Relaxed structures: MgSe/MgSe0.875Te0.125 on MgSe(001)

Each layer is strained to the substrate's lattice, and an alloy is one quasirandom cell.

Bulk MgSe0.875Te0.125, strained in its (001) plane (16 Mg, 14 Se and 2 Te atoms), relaxed in r2SCAN+rVV10:
32
Lattice="8.3919 0 0 0 8.3919 0 0 0 12.1603" pbc="T T T"
Mg 0.091 4.213 0.643
Mg 0.017 0.024 0.757
Mg 4.066 4.061 0.758
Mg 4.202 0.085 0.873
Se 2.079 0.01 2.32
Se 6.333 0.007 2.313
Se 2.051 4.183 2.317
Te 6.307 4.185 2.312
Mg 2.088 2.096 3.823
Mg 2.092 6.293 3.815
Mg 6.301 1.987 3.93
Mg 6.297 6.401 3.925
Se 0.028 2.084 5.349
Se 4.17 2.099 5.355
Se 0.028 6.299 5.37
Se 4.168 6.322 5.356
Mg 0.021 0.018 6.836
Mg -0.001 4.17 6.834
Mg 4.205 4.216 6.839
Mg 4.18 0.017 6.857
Se 2.086 0.027 8.325
Se 6.311 0.025 8.318
Se 2.092 4.166 8.32
Se 6.309 4.169 8.333
Mg 1.989 6.299 9.738
Mg 2.099 2.087 9.848
Mg 6.403 6.297 9.774
Mg 6.297 2.092 9.875
Se 4.182 2.045 11.362
Se 0.018 2.086 11.36
Se 0.017 6.339 11.364
Te 4.18 6.302 11.366

A superlattice of the two layers (48 Mg, 45 Se and 3 Te atoms), relaxed in r2SCAN:
96
Lattice="8.3919 0 0 0 8.3919 0 0 0 36.017" pbc="T T T"
Mg 0.003 4.208 0.733
Mg 4.191 4.199 0.714
Mg 0.025 8.379 0.776
Mg 4.169 8.389 0.756
Se 2.103 4.2 2.218
Se 6.288 4.2 2.204
Se 6.288 8.388 2.217
Se 2.103 8.389 2.267
Mg 2.099 2.111 3.715
Mg 6.292 2.101 3.695
Mg 2.101 6.282 3.722
Mg 6.29 6.291 3.702
Se 4.201 2.101 5.19
Se 8.386 2.101 5.186
Se 4.201 6.291 5.197
Se 8.386 6.291 5.19
Mg 4.196 0.001 6.672
Mg 8.391 0.001 6.669
Mg 4.197 4.194 6.677
Mg 8.389 4.195 6.673
Se 2.097 0 8.155
Se 6.294 0 8.155
Se 2.097 4.195 8.155
Se 6.294 4.195 8.155
Mg 2.097 2.099 9.64
Mg 6.294 2.1 9.636
Mg 2.097 6.293 9.638
Mg 6.294 6.292 9.635
Se 4.199 2.103 11.119
Se 8.388 2.103 11.121
Se 4.198 6.288 11.119
Se 8.389 6.288 11.119
Mg 4.208 0 12.591
Mg 4.199 4.195 12.612
Mg 8.389 4.196 12.612
Mg 8.379 8.39 12.592
Se 2.097 -0.001 14.044
Se 2.098 4.196 14.094
Se 6.294 4.196 14.106
Se 6.293 8.391 14.093
Mg 2.097 2.072 15.543
Mg 2.104 6.32 15.547
Mg 6.295 2.093 15.585
Mg 6.288 6.297 15.59
Se 4.175 2.062 17.05
Se 0.021 6.329 17.048
Se 0.021 2.069 17.053
Se 4.175 6.321 17.052
Mg 0.107 4.203 18.478
Mg 4.08 4.193 18.479
Mg 0.008 0.001 18.592
Mg 4.192 8.385 18.593
Se 2.097 4.202 20.092
Te 6.288 4.204 20.082
Se 2.103 8.386 20.092
Se 6.293 8.386 20.085
Mg 2.109 2.095 21.579
Mg 2.101 6.296 21.599
Mg 6.281 1.992 21.68
Mg 6.291 6.402 21.703
Se 0.024 2.082 23.088
Se 4.169 2.085 23.133
Se 0.026 6.307 23.136
Se 4.17 6.311 23.147
Mg 0.013 0.024 24.601
Mg 4.183 0.007 24.642
Mg 0.001 4.17 24.579
Mg 4.196 4.194 24.618
Se 2.078 0.028 26.097
Se 6.313 0.03 26.093
Se 2.079 4.165 26.093
Se 6.314 4.167 26.092
Mg 1.991 6.301 27.516
Mg 6.403 6.295 27.533
Mg 2.094 2.086 27.624
Mg 6.3 2.098 27.643
Se 0.015 2.078 29.134
Se 4.184 2.064 29.127
Se 0.013 6.325 29.134
Te 4.186 6.315 29.137
Mg 0.105 4.2 30.579
Mg 0.006 0.01 30.683
Mg 4.08 4.075 30.691
Mg 4.199 0.107 30.795
Se 2.072 0.021 32.235
Se 6.327 0.02 32.239
Se 2.062 4.177 32.246
Te 6.321 4.18 32.243
Mg 2.095 6.301 33.717
Mg 2.071 2.092 33.758
Mg 6.297 6.405 33.831
Mg 6.315 1.989 33.868
Se 0.029 2.077 35.316
Se 4.165 2.078 35.269
Se 0.03 6.314 35.269
Se 4.166 6.315 35.257
